Relaxed structures from a DFT study of Co at the Σ5 (210)[001] symmetric tilt grain boundary in bcc Nb

They can include metastable forms and reference structures, such as a clean host or a free molecule. Learned potentials proposed many of the starting structures, and made any amorphous part.

A periodic cell (CoNb135), relaxed in r2SCAN with the first 16 atoms held:
136
Lattice="6.6069 7.3867 0 -6.6069 7.3867 0 0 0 25.4443" pbc="T T T"
Nb 0 0.588 0
Nb -4.955 5.632 0
Nb -1.652 5.632 0
Nb 1.652 5.633 0
Nb 4.955 5.632 0
Nb -3.303 7.975 0
Nb 0 7.975 0
Nb 3.303 7.975 0
Nb -1.21 2.853 1.214
Nb 2.094 2.853 1.214
Nb -1.21 10.24 1.214
Nb 2.094 10.24 1.214
Nb -2.094 2.853 24.23
Nb 1.21 2.853 24.23
Nb -2.094 10.24 24.23
Nb 1.21 10.24 24.23
Nb -3.072 5.167 2.097
Nb 0.23 5.168 2.102
Nb 3.532 5.166 2.09
Nb 0.231 12.551 2.088
Nb -4.795 7.417 2.571
Nb -1.486 7.414 2.57
Nb 1.823 7.418 2.564
Nb 5.121 7.423 2.558
Nb 0.246 2.201 3.4
Nb -3.058 9.575 3.389
Nb 0.245 9.573 3.382
Nb 3.555 9.586 3.392
Nb -1.379 4.467 4.198
Nb 1.919 4.46 4.192
Nb -1.384 11.845 4.176
Nb 1.922 11.845 4.178
Nb -3.053 6.694 4.921
Nb 0.25 6.702 4.921
Nb 3.548 6.709 4.887
Nb 0.244 14.09 4.892
Nb -4.692 8.882 5.608
Nb -1.389 8.866 5.592
Nb 1.921 8.884 5.588
Nb 5.217 8.9 5.606
Nb 0.307 11.116 6.332
Nb -2.993 3.743 6.382
Nb 0.307 3.751 6.404
Nb -3.015 11.122 6.353
Nb -4.641 5.968 7.13
Nb 5.25 5.985 7.08
Nb -1.338 5.968 7.188
Nb 1.955 6 7.151
Nb 0.319 0.813 7.835
Nb -2.999 8.149 7.85
Nb 0.309 8.152 7.829
Nb 3.601 8.205 7.833
Nb -1.304 10.387 8.521
Nb -1.3 3.024 8.649
Nb 1.985 3.038 8.577
Nb 2.02 10.384 8.557
Nb 3.668 5.292 9.297
Nb 0.399 12.636 9.27
Nb -2.946 5.232 9.374
Nb 0.346 5.255 9.387
Nb 5.362 7.465 9.949
Nb -4.639 7.454 10.13
Nb -1.384 7.421 10.181
Nb 2.004 7.466 10.166
Nb -2.948 9.749 10.615
Nb 0.335 9.703 10.623
Nb 0.31 2.25 10.847
Nb 3.736 9.67 10.93
Nb -1.093 11.974 11.411
Nb 2.179 4.75 11.516
Nb 2.178 11.848 11.502
Nb -1.115 4.528 11.561
Nb 4.207 7.213 12.319
Nb 0.35 14.182 12.57
Nb 1.573 8.879 12.703
Nb -4.625 9.238 12.726
Nb -3.321 6.737 12.761
Nb -1.539 9.263 12.75
Nb -0.285 6.704 12.939
Co 2.395 6.523 13.539
Nb -2.289 11.912 13.742
Nb -2.287 4.375 13.847
Nb 0.96 11.705 13.774
Nb 1.008 4.336 13.9
Nb -0.484 2.023 14.324
Nb 3.006 9.431 14.711
Nb -0.288 9.514 14.943
Nb -3.587 9.59 14.949
Nb -5.296 7.329 15.218
Nb 4.659 7.256 15.228
Nb -1.99 7.275 15.342
Nb 1.249 7.282 15.512
Nb -3.707 5.111 16.022
Nb -0.372 12.537 16.04
Nb -0.436 5.091 16.083
Nb 2.895 5.131 16.116
Nb -2.024 2.857 16.763
Nb 1.227 2.894 16.863
Nb 1.329 10.295 16.925
Nb -2.007 10.314 16.973
Nb -0.313 0.681 17.512
Nb -3.641 8.038 17.602
Nb 3.005 8.063 17.634
Nb -0.333 8.046 17.682
Nb -1.982 5.83 18.29
Nb 1.34 5.847 18.346
Nb 4.652 5.903 18.28
Nb 1.332 13.279 18.254
Nb -0.316 3.613 19.037
Nb 2.992 3.645 19.101
Nb 2.992 11.029 19.053
Nb -0.304 11.063 19.08
Nb -5.227 8.791 19.814
Nb 4.692 8.801 19.817
Nb -1.926 8.795 19.88
Nb 1.383 8.802 19.885
Nb -3.568 6.622 20.515
Nb -0.249 6.613 20.544
Nb -0.256 14.029 20.515
Nb 3.068 6.641 20.551
Nb -1.923 4.394 21.246
Nb 1.389 4.394 21.266
Nb -1.921 11.796 21.267
Nb 1.382 11.8 21.255
Nb -0.239 2.143 22.042
Nb -3.544 9.527 22.067
Nb -0.247 9.537 22.073
Nb 3.057 9.538 22.06
Nb -5.127 7.382 22.868
Nb -1.82 7.374 22.872
Nb 1.488 7.384 22.887
Nb 4.793 7.392 22.877
Nb -3.536 5.138 23.346
Nb -0.231 5.132 23.352
Nb 3.075 5.139 23.358
Nb -0.229 12.533 23.355

A slab (CoNb136, net moment 1.1 μB), relaxed in r2SCAN with the first 16 atoms held:
137
Lattice="6.6069 7.3867 0 -6.6069 7.3867 0 0 0 36.95" pbc="T T F"
Nb -2.067 2.845 17.988
Nb 1.237 2.846 17.988
Nb -2.066 10.232 17.988
Nb 1.237 10.232 17.988
Nb 0.028 0.595 19.219
Nb -4.952 5.64 19.209
Nb -1.649 5.64 19.209
Nb 1.655 5.64 19.209
Nb 4.958 5.64 19.209
Nb -3.276 7.982 19.219
Nb 0.028 7.982 19.219
Nb 3.331 7.982 19.219
Nb -1.169 2.874 20.41
Nb 2.135 2.874 20.41
Nb -1.169 10.261 20.41
Nb 2.135 10.261 20.41
Co -0.167 10.994 5.939
Nb -5.073 8.797 6.462
Nb 4.742 8.797 6.461
Nb -1.735 8.963 6.461
Nb 1.407 8.96 6.459
Nb -0.166 14.031 6.943
Nb -3.473 6.711 6.957
Nb -0.166 6.726 6.982
Nb 3.139 6.713 6.956
Nb -1.84 4.566 7.648
Nb 1.509 4.565 7.649
Nb -1.795 11.859 7.634
Nb 1.46 11.859 7.637
Nb -0.166 2.225 8.361
Nb -3.475 9.626 8.423
Nb 3.144 9.628 8.423
Nb -0.165 9.603 8.536
Nb -5.12 7.384 9.145
Nb 4.789 7.385 9.144
Nb -1.821 7.383 9.168
Nb 1.489 7.383 9.167
Nb -3.456 5.206 9.873
Nb -0.169 5.193 9.858
Nb 3.118 5.205 9.872
Nb -0.169 12.585 9.89
Nb -1.815 2.992 10.6
Nb 1.478 2.992 10.598
Nb -1.826 10.37 10.653
Nb 1.49 10.371 10.653
Nb -0.162 0.753 11.375
Nb -3.465 8.132 11.396
Nb -0.16 8.121 11.433
Nb 3.144 8.132 11.394
Nb -5.121 5.929 12.085
Nb -1.817 5.912 12.097
Nb 1.476 5.91 12.095
Nb 4.778 5.928 12.084
Nb -0.177 3.686 12.829
Nb 3.127 3.699 12.838
Nb 3.127 11.085 12.84
Nb -0.178 11.092 12.857
Nb -1.817 8.848 13.621
Nb 1.495 8.848 13.62
Nb -5.119 8.851 13.6
Nb 4.797 8.851 13.601
Nb -3.472 6.67 14.316
Nb -0.163 6.663 14.315
Nb 3.146 6.67 14.314
Nb -0.163 14.061 14.312
Nb -1.85 4.431 15.033
Nb 1.455 4.431 15.033
Nb -1.848 11.824 15.036
Nb 1.453 11.824 15.035
Nb -0.184 2.169 15.812
Nb -3.487 9.557 15.815
Nb -0.184 9.556 15.823
Nb 3.118 9.557 15.815
Nb -5.07 7.401 16.652
Nb -1.766 7.397 16.653
Nb 1.538 7.396 16.652
Nb 4.842 7.4 16.652
Nb -3.501 5.147 17.132
Nb -0.196 5.145 17.131
Nb 3.109 5.147 17.132
Nb -0.195 12.536 17.134
Nb -3.073 5.184 21.311
Nb 0.231 5.184 21.311
Nb 3.534 5.184 21.311
Nb 0.23 12.57 21.311
Nb -4.795 7.432 21.775
Nb -1.491 7.432 21.775
Nb 1.812 7.432 21.774
Nb 5.116 7.433 21.775
Nb 0.232 2.208 22.596
Nb -3.072 9.594 22.595
Nb 0.232 9.594 22.595
Nb 3.535 9.594 22.595
Nb -1.416 4.471 23.398
Nb 1.887 4.471 23.398
Nb -1.417 11.857 23.398
Nb 1.887 11.857 23.398
Nb -3.105 6.711 24.107
Nb 0.199 6.711 24.107
Nb 3.502 6.711 24.107
Nb 0.199 14.098 24.107
Nb -4.76 8.885 24.817
Nb -1.456 8.885 24.817
Nb 1.847 8.886 24.817
Nb 5.15 8.886 24.817
Nb -3.09 3.748 25.554
Nb 0.214 3.748 25.554
Nb -3.09 11.134 25.554
Nb 0.214 11.134 25.554
Nb -4.748 5.994 26.343
Nb -1.445 5.994 26.343
Nb 1.859 5.994 26.343
Nb 5.162 5.994 26.343
Nb 0.199 0.804 27.055
Nb -3.104 8.191 27.055
Nb 0.199 8.191 27.055
Nb 3.503 8.191 27.055
Nb -1.448 2.997 27.774
Nb 1.856 2.997 27.774
Nb -1.448 10.384 27.774
Nb 1.856 10.384 27.774
Nb -3.098 5.236 28.535
Nb 0.206 5.236 28.535
Nb 3.509 5.236 28.535
Nb 0.206 12.623 28.535
Nb -4.755 7.528 29.28
Nb -1.452 7.528 29.28
Nb 1.851 7.528 29.28
Nb 5.155 7.528 29.28
Nb 0.201 2.298 29.963
Nb -3.102 9.684 29.963
Nb 0.201 9.685 29.963
Nb 3.504 9.684 29.963
Nb -1.447 4.431 30.465
Nb 1.857 4.431 30.465
Nb -1.447 11.818 30.464
Nb 1.857 11.818 30.465

A slab (CoNb135, net moment 1.6 μB), relaxed in r2SCAN with the first 16 atoms held:
136
Lattice="6.6069 7.3867 0 -6.6069 7.3867 0 0 0 36.95" pbc="T T F"
Nb -2.067 2.845 17.988
Nb 1.237 2.846 17.988
Nb -2.066 10.232 17.988
Nb 1.237 10.232 17.988
Nb 0.028 0.595 19.219
Nb -4.952 5.64 19.209
Nb -1.649 5.64 19.209
Nb 1.655 5.64 19.209
Nb 4.958 5.64 19.209
Nb -3.276 7.982 19.219
Nb 0.028 7.982 19.219
Nb 3.331 7.982 19.219
Nb -1.169 2.874 20.41
Nb 2.135 2.874 20.41
Nb -1.169 10.261 20.41
Nb 2.135 10.261 20.41
Nb -5.119 8.827 6.483
Nb -1.815 8.827 6.483
Nb 1.488 8.827 6.483
Nb 4.792 8.826 6.483
Nb -3.466 6.689 6.975
Nb -0.163 6.689 6.975
Nb 3.141 6.689 6.975
Nb -0.163 14.075 6.975
Nb -1.815 4.533 7.663
Nb 1.488 4.532 7.663
Nb -1.815 11.919 7.663
Nb 1.488 11.919 7.663
Nb -0.164 2.239 8.413
Nb -3.467 9.626 8.414
Nb -0.164 9.626 8.414
Nb 3.139 9.626 8.414
Nb -5.119 7.389 9.163
Nb -1.815 7.389 9.163
Nb 1.488 7.389 9.163
Nb 4.791 7.389 9.163
Nb -3.471 5.197 9.878
Nb -0.167 5.196 9.878
Nb 3.136 5.197 9.878
Nb -0.168 12.583 9.878
Nb -1.819 2.99 10.618
Nb 1.484 2.99 10.618
Nb -1.819 10.377 10.618
Nb 1.484 10.377 10.618
Nb -0.161 0.752 11.399
Nb -3.465 8.139 11.399
Nb -0.161 8.139 11.399
Nb 3.142 8.139 11.399
Nb -5.127 5.921 12.088
Nb -1.824 5.921 12.088
Nb 1.48 5.921 12.088
Nb 4.783 5.921 12.088
Nb -0.178 3.697 12.842
Nb 3.126 3.698 12.842
Nb -0.178 11.085 12.842
Nb 3.126 11.085 12.842
Nb -5.117 8.851 13.608
Nb -1.814 8.851 13.608
Nb 1.49 8.851 13.608
Nb 4.793 8.851 13.608
Nb -3.467 6.67 14.315
Nb -0.164 6.67 14.314
Nb 3.139 6.67 14.315
Nb -0.164 14.057 14.315
Nb -1.85 4.435 15.034
Nb 1.453 4.435 15.033
Nb -1.85 11.822 15.034
Nb 1.453 11.822 15.034
Nb -0.184 2.171 15.815
Nb -3.488 9.558 15.816
Nb -0.184 9.558 15.815
Nb 3.119 9.558 15.815
Nb -5.07 7.4 16.653
Nb -1.766 7.401 16.651
Nb 1.537 7.399 16.652
Nb 4.84 7.399 16.652
Nb -3.5 5.148 17.131
Nb -0.197 5.147 17.131
Nb 3.106 5.147 17.131
Nb -0.196 12.534 17.133
Nb -3.071 5.181 21.308
Nb 0.231 5.181 21.308
Nb 3.535 5.186 21.31
Nb 0.231 12.572 21.311
Nb -4.792 7.431 21.775
Nb -1.489 7.43 21.772
Nb 1.813 7.43 21.775
Nb 5.115 7.433 21.778
Nb 0.234 2.204 22.598
Nb -3.068 9.592 22.587
Nb 0.234 9.593 22.588
Nb 3.536 9.59 22.6
Nb -1.414 4.464 23.398
Nb 1.89 4.467 23.398
Nb -1.413 11.854 23.398
Nb 1.889 11.854 23.398
Nb -3.107 6.704 24.107
Nb 0.205 6.703 24.106
Nb 3.507 6.71 24.109
Nb 0.199 14.096 24.11
Nb -4.758 8.887 24.815
Nb -1.454 8.871 24.789
Nb 1.847 8.887 24.815
Nb 5.152 8.88 24.829
Nb -3.086 3.743 25.556
Nb 0.213 3.743 25.557
Nb -3.085 11.132 25.559
Nb 0.215 11.132 25.56
Nb -4.733 5.995 26.329
Nb -1.442 5.988 26.342
Nb 1.85 5.997 26.328
Nb 5.166 5.983 26.365
Nb 0.2 0.783 27.063
Nb -3.104 8.19 27.053
Nb 0.204 8.189 27.051
Nb 3.506 8.169 27.062
Nb -1.446 10.359 27.727
Nb -1.446 2.995 27.782
Nb 1.853 2.997 27.77
Nb 1.862 10.383 27.77
Nb -3.113 5.233 28.542
Nb 0.225 5.232 28.541
Nb 3.521 5.247 28.552
Nb 0.201 12.633 28.551
Nb -4.779 7.488 29.263
Nb 1.882 7.487 29.259
Nb 5.161 7.518 29.314
Nb -1.448 7.554 29.26
Nb -3.074 9.723 29.913
Nb 0.179 9.72 29.914
Nb 0.235 2.298 29.953
Nb 3.478 9.683 29.95
Co -1.444 11.72 30.308
Nb -1.444 4.401 30.453
Nb 1.948 4.437 30.464
Nb 1.77 11.822 30.464

A slab (Nb135), relaxed in r2SCAN with the first 16 atoms held:
135
Lattice="6.6069 7.3867 0 -6.6069 7.3867 0 0 0 36.95" pbc="T T F"
Nb -2.066 2.846 17.988
Nb 1.237 2.845 17.988
Nb -2.066 10.232 17.988
Nb 1.237 10.232 17.988
Nb 0.028 0.595 19.219
Nb -4.952 5.64 19.209
Nb -1.649 5.64 19.209
Nb 1.655 5.64 19.209
Nb 4.958 5.64 19.209
Nb -3.276 7.982 19.219
Nb 0.028 7.982 19.219
Nb 3.331 7.982 19.219
Nb -1.169 2.874 20.41
Nb 2.135 2.874 20.41
Nb -1.169 10.261 20.41
Nb 2.135 10.261 20.41
Nb -5.119 8.827 6.484
Nb -1.816 8.827 6.484
Nb 1.488 8.828 6.484
Nb 4.791 8.827 6.484
Nb -3.468 6.689 6.976
Nb -0.165 6.689 6.976
Nb 3.139 6.689 6.976
Nb -0.165 14.076 6.976
Nb -1.817 4.533 7.663
Nb 1.487 4.533 7.663
Nb -1.817 11.919 7.663
Nb 1.487 11.919 7.663
Nb -0.165 2.24 8.414
Nb -3.469 9.626 8.415
Nb -0.165 9.627 8.415
Nb 3.138 9.627 8.415
Nb -5.12 7.389 9.164
Nb -1.817 7.389 9.164
Nb 1.486 7.389 9.164
Nb 4.79 7.389 9.164
Nb -3.472 5.197 9.879
Nb -0.169 5.197 9.879
Nb 3.135 5.197 9.879
Nb -0.169 12.584 9.879
Nb -1.82 2.99 10.619
Nb 1.484 2.99 10.619
Nb -1.82 10.377 10.619
Nb 1.483 10.377 10.619
Nb -0.162 0.752 11.399
Nb -3.466 8.139 11.4
Nb -0.162 8.139 11.4
Nb 3.142 8.139 11.4
Nb -5.128 5.921 12.089
Nb -1.824 5.921 12.089
Nb 1.479 5.921 12.089
Nb 4.782 5.921 12.089
Nb -0.178 3.697 12.842
Nb 3.125 3.698 12.843
Nb -0.178 11.085 12.843
Nb 3.126 11.085 12.843
Nb -5.118 8.85 13.609
Nb -1.814 8.851 13.609
Nb 1.49 8.851 13.608
Nb 4.793 8.851 13.608
Nb -3.467 6.67 14.316
Nb -0.164 6.67 14.315
Nb 3.139 6.67 14.315
Nb -0.164 14.057 14.316
Nb -1.85 4.435 15.034
Nb 1.453 4.435 15.034
Nb -1.85 11.822 15.034
Nb 1.453 11.822 15.034
Nb -0.184 2.17 15.815
Nb -3.487 9.558 15.817
Nb -0.184 9.559 15.816
Nb 3.119 9.557 15.816
Nb -5.07 7.399 16.653
Nb -1.766 7.4 16.652
Nb 1.537 7.399 16.652
Nb 4.841 7.399 16.652
Nb -3.5 5.147 17.131
Nb -0.196 5.147 17.13
Nb 3.106 5.148 17.132
Nb -0.196 12.534 17.133
Nb -3.071 5.18 21.304
Nb 0.232 5.181 21.305
Nb 3.537 5.186 21.315
Nb 0.232 12.572 21.316
Nb -4.787 7.43 21.779
Nb -1.488 7.433 21.769
Nb 1.813 7.428 21.779
Nb 5.118 7.428 21.781
Nb 0.237 2.198 22.595
Nb -3.062 9.597 22.591
Nb 0.234 9.597 22.591
Nb 3.538 9.583 22.597
Nb -1.412 4.467 23.385
Nb 1.889 4.464 23.394
Nb 1.893 11.85 23.392
Nb -1.411 11.855 23.418
Nb -3.11 6.712 24.102
Nb 0.212 6.711 24.102
Nb 3.513 6.697 24.118
Nb 0.197 14.083 24.118
Nb -4.751 8.885 24.807
Nb -1.453 8.881 24.793
Nb 1.843 8.886 24.806
Nb 5.155 8.87 24.821
Nb -3.093 3.735 25.537
Nb 0.221 3.736 25.539
Nb -3.077 11.138 25.59
Nb 0.208 11.139 25.593
Nb -4.754 5.98 26.323
Nb -1.444 5.989 26.313
Nb 1.869 5.981 26.323
Nb 5.166 5.981 26.421
Nb 3.504 8.16 27.049
Nb 0.2 0.774 27.05
Nb -3.105 8.192 27.054
Nb 0.202 8.19 27.055
Nb -1.447 2.994 27.754
Nb 1.863 2.983 27.768
Nb -1.447 10.384 27.824
Nb 1.852 10.37 27.769
Nb -3.104 5.234 28.487
Nb 0.216 5.234 28.488
Nb 3.503 5.247 28.604
Nb 0.215 12.632 28.605
Nb -4.788 7.467 29.256
Nb -1.453 7.543 29.262
Nb 1.891 7.467 29.252
Nb 5.16 7.569 29.29
Nb 0.226 2.298 29.933
Nb -3.111 9.671 29.861
Nb 0.215 9.664 29.862
Nb 3.482 9.684 29.929
Nb 1.783 4.427 30.45
Nb -1.446 4.474 30.419
Nb 1.93 11.815 30.449

A slab (CoNb135, net moment 0.6 μB), relaxed in r2SCAN with the first 16 atoms held:
136
Lattice="6.6069 7.3867 0 -6.6069 7.3867 0 0 0 36.95" pbc="T T F"
Nb -2.067 2.845 17.988
Nb 1.237 2.846 17.988
Nb -2.066 10.232 17.988
Nb 1.237 10.232 17.988
Nb 0.028 0.595 19.219
Nb -4.952 5.64 19.209
Nb -1.649 5.64 19.209
Nb 1.655 5.64 19.209
Nb 4.958 5.64 19.209
Nb -3.276 7.982 19.219
Nb 0.028 7.982 19.219
Nb 3.331 7.982 19.219
Nb -1.169 2.874 20.41
Nb 2.135 2.874 20.41
Nb -1.169 10.261 20.41
Nb 2.135 10.261 20.41
Nb 1.555 8.757 6.51
Nb 4.71 8.761 6.511
Nb -5.152 8.862 6.504
Nb -1.793 8.861 6.503
Nb -3.473 6.717 6.985
Nb -0.143 6.705 7
Nb -0.196 14.095 6.999
Co 3.134 6.772 7.261
Nb -1.782 4.553 7.663
Nb 1.546 4.578 7.666
Nb 1.444 11.941 7.663
Nb -1.887 11.968 7.665
Nb -0.174 2.248 8.421
Nb -3.473 9.632 8.424
Nb -0.164 9.636 8.419
Nb 3.133 9.671 8.39
Nb -5.138 7.394 9.162
Nb -1.806 7.394 9.162
Nb 1.5 7.382 9.161
Nb 4.771 7.383 9.162
Nb -3.475 5.21 9.867
Nb -0.165 5.188 9.872
Nb 3.131 5.166 9.897
Nb -0.181 12.575 9.87
Nb -1.82 2.984 10.612
Nb 1.481 2.99 10.624
Nb -1.824 10.377 10.622
Nb 1.476 10.371 10.61
Nb -0.158 0.757 11.406
Nb -3.468 8.138 11.399
Nb -0.171 8.144 11.404
Nb 3.138 8.14 11.394
Nb -5.129 5.922 12.089
Nb -1.828 5.923 12.09
Nb 1.476 5.925 12.088
Nb 4.782 5.925 12.089
Nb -0.185 3.701 12.837
Nb -0.175 11.087 12.838
Nb 3.123 11.09 12.836
Nb 3.123 3.692 12.855
Nb -5.121 8.852 13.614
Nb -1.814 8.853 13.612
Nb 1.489 8.852 13.6
Nb 4.79 8.851 13.601
Nb -3.468 6.67 14.312
Nb -0.161 6.669 14.309
Nb 3.137 6.67 14.322
Nb -0.168 14.055 14.31
Nb -1.85 4.436 15.032
Nb 1.452 4.436 15.038
Nb -1.851 11.824 15.039
Nb 1.453 11.823 15.031
Nb -0.185 2.172 15.816
Nb -3.488 9.559 15.818
Nb -0.185 9.56 15.816
Nb 3.119 9.56 15.809
Nb 4.84 7.401 16.65
Nb -5.07 7.399 16.652
Nb -1.768 7.4 16.652
Nb 1.536 7.402 16.651
Nb -3.5 5.147 17.131
Nb -0.196 5.149 17.129
Nb 3.108 5.148 17.134
Nb -0.197 12.535 17.13
Nb -3.073 5.184 21.312
Nb 0.231 5.184 21.311
Nb 3.534 5.184 21.311
Nb 0.231 12.57 21.311
Nb -4.795 7.432 21.775
Nb -1.491 7.432 21.775
Nb 1.812 7.432 21.774
Nb 5.116 7.432 21.775
Nb 0.232 2.207 22.595
Nb -3.071 9.594 22.595
Nb 0.232 9.594 22.595
Nb 3.536 9.594 22.595
Nb -1.416 4.47 23.398
Nb 1.887 4.47 23.398
Nb -1.416 11.857 23.398
Nb 1.887 11.857 23.398
Nb -3.104 6.711 24.107
Nb 0.199 6.711 24.107
Nb 3.502 6.711 24.107
Nb 0.199 14.097 24.107
Nb -4.76 8.885 24.817
Nb -1.456 8.885 24.817
Nb 1.847 8.885 24.817
Nb 5.151 8.885 24.817
Nb -3.089 3.747 25.555
Nb 0.214 3.747 25.555
Nb -3.089 11.133 25.555
Nb 0.214 11.133 25.555
Nb -4.748 5.994 26.343
Nb -1.445 5.994 26.343
Nb 1.859 5.994 26.343
Nb 5.162 5.994 26.343
Nb 0.2 0.803 27.056
Nb -3.104 8.19 27.056
Nb 0.199 8.19 27.056
Nb 3.503 8.19 27.056
Nb -1.448 2.996 27.775
Nb 1.855 2.996 27.775
Nb -1.448 10.383 27.775
Nb 1.855 10.382 27.775
Nb -3.098 5.235 28.536
Nb 0.206 5.235 28.535
Nb 3.509 5.235 28.535
Nb 0.206 12.621 28.536
Nb -4.756 7.527 29.281
Nb -1.452 7.526 29.281
Nb 1.851 7.526 29.281
Nb 5.155 7.526 29.281
Nb 0.201 2.296 29.964
Nb -3.102 9.683 29.964
Nb 0.201 9.683 29.964
Nb 3.504 9.683 29.964
Nb -1.447 4.429 30.465
Nb 1.856 4.43 30.465
Nb -1.447 11.816 30.465
Nb 1.856 11.816 30.465

A slab (Nb135), relaxed in r2SCAN with the first 16 atoms held:
135
Lattice="6.6069 7.3867 0 -6.6069 7.3867 0 0 0 36.95" pbc="T T F"
Nb -2.066 2.846 17.988
Nb 1.237 2.845 17.988
Nb -2.066 10.232 17.988
Nb 1.237 10.232 17.988
Nb 0.028 0.595 19.219
Nb -4.952 5.64 19.209
Nb -1.649 5.64 19.209
Nb 1.655 5.64 19.209
Nb 4.958 5.64 19.209
Nb -3.276 7.982 19.219
Nb 0.028 7.982 19.219
Nb 3.331 7.982 19.219
Nb -1.169 2.874 20.41
Nb 2.135 2.874 20.41
Nb -1.169 10.261 20.41
Nb 2.135 10.261 20.41
Nb -5.131 8.886 6.505
Nb -1.81 8.892 6.509
Nb 1.472 8.859 6.586
Nb 4.802 8.872 6.585
Nb -3.471 6.721 6.983
Nb -0.256 6.712 6.986
Nb -0.078 14.104 6.983
Nb -1.803 4.524 7.668
Nb 1.469 4.586 7.749
Nb 1.469 11.91 7.665
Nb -1.8 11.976 7.745
Nb -3.471 9.629 8.434
Nb 3.137 9.706 8.415
Nb -0.167 2.254 8.458
Nb -0.164 9.64 8.457
Nb 1.547 7.351 9.048
Nb 4.731 7.354 9.048
Nb -5.135 7.389 9.176
Nb -1.802 7.389 9.175
Nb 3.134 5.148 9.886
Nb -3.473 5.209 9.899
Nb -0.169 5.189 9.882
Nb -0.171 12.576 9.878
Nb -1.823 2.966 10.636
Nb 1.481 2.981 10.623
Nb -1.817 10.368 10.622
Nb 1.485 10.352 10.635
Nb -0.176 0.746 11.399
Nb -3.465 8.127 11.403
Nb -0.149 8.133 11.4
Nb 3.139 8.135 11.357
Nb -5.132 5.921 12.101
Nb -1.822 5.922 12.103
Nb 1.48 5.936 12.063
Nb 4.781 5.936 12.063
Nb -0.18 3.697 12.846
Nb -0.179 11.083 12.845
Nb 3.124 11.081 12.845
Nb 3.124 3.701 12.858
Nb 1.492 8.847 13.6
Nb 4.789 8.845 13.598
Nb -5.12 8.855 13.615
Nb -1.814 8.857 13.615
Nb -3.468 6.677 14.321
Nb -0.164 6.671 14.308
Nb 3.138 6.671 14.302
Nb -0.165 14.057 14.308
Nb -1.85 4.432 15.035
Nb 1.453 4.438 15.037
Nb -1.851 11.826 15.036
Nb 1.452 11.82 15.034
Nb -0.184 2.17 15.819
Nb -3.489 9.563 15.813
Nb -0.186 9.558 15.82
Nb 3.119 9.554 15.812
Nb 1.536 7.4 16.648
Nb 4.84 7.4 16.647
Nb -5.07 7.401 16.654
Nb -1.768 7.401 16.654
Nb -3.501 5.145 17.131
Nb -0.195 5.15 17.129
Nb 3.108 5.151 17.131
Nb -0.198 12.536 17.129
Nb -3.073 5.184 21.312
Nb 0.23 5.183 21.311
Nb 3.534 5.184 21.311
Nb 0.231 12.57 21.311
Nb -4.794 7.432 21.775
Nb -1.492 7.431 21.776
Nb 1.812 7.432 21.775
Nb 5.116 7.432 21.775
Nb 0.232 2.207 22.596
Nb -3.072 9.593 22.595
Nb 0.232 9.593 22.595
Nb 3.535 9.593 22.595
Nb -1.416 4.47 23.398
Nb 1.887 4.47 23.398
Nb -1.417 11.857 23.398
Nb 1.887 11.857 23.398
Nb -3.105 6.711 24.108
Nb 0.199 6.711 24.107
Nb 3.502 6.711 24.107
Nb 0.199 14.097 24.107
Nb -4.76 8.885 24.817
Nb -1.456 8.885 24.817
Nb 1.847 8.885 24.817
Nb 5.151 8.885 24.817
Nb -3.089 3.747 25.555
Nb 0.214 3.747 25.555
Nb -3.089 11.133 25.555
Nb 0.214 11.133 25.555
Nb -4.748 5.993 26.344
Nb -1.445 5.993 26.344
Nb 1.859 5.994 26.343
Nb 5.162 5.993 26.343
Nb 0.199 0.803 27.056
Nb -3.104 8.19 27.056
Nb 0.199 8.19 27.056
Nb 3.503 8.19 27.056
Nb -1.448 2.996 27.775
Nb 1.856 2.996 27.775
Nb -1.448 10.383 27.775
Nb 1.856 10.383 27.775
Nb -3.098 5.235 28.536
Nb 0.206 5.235 28.536
Nb 3.509 5.235 28.535
Nb 0.206 12.621 28.536
Nb -4.756 7.527 29.281
Nb -1.452 7.527 29.281
Nb 1.852 7.526 29.281
Nb 5.155 7.526 29.281
Nb 0.201 2.297 29.964
Nb -3.102 9.684 29.964
Nb 0.201 9.683 29.964
Nb 3.504 9.683 29.964
Nb -1.446 4.43 30.465
Nb 1.857 4.43 30.465
Nb -1.447 11.816 30.465
Nb 1.857 11.816 30.465
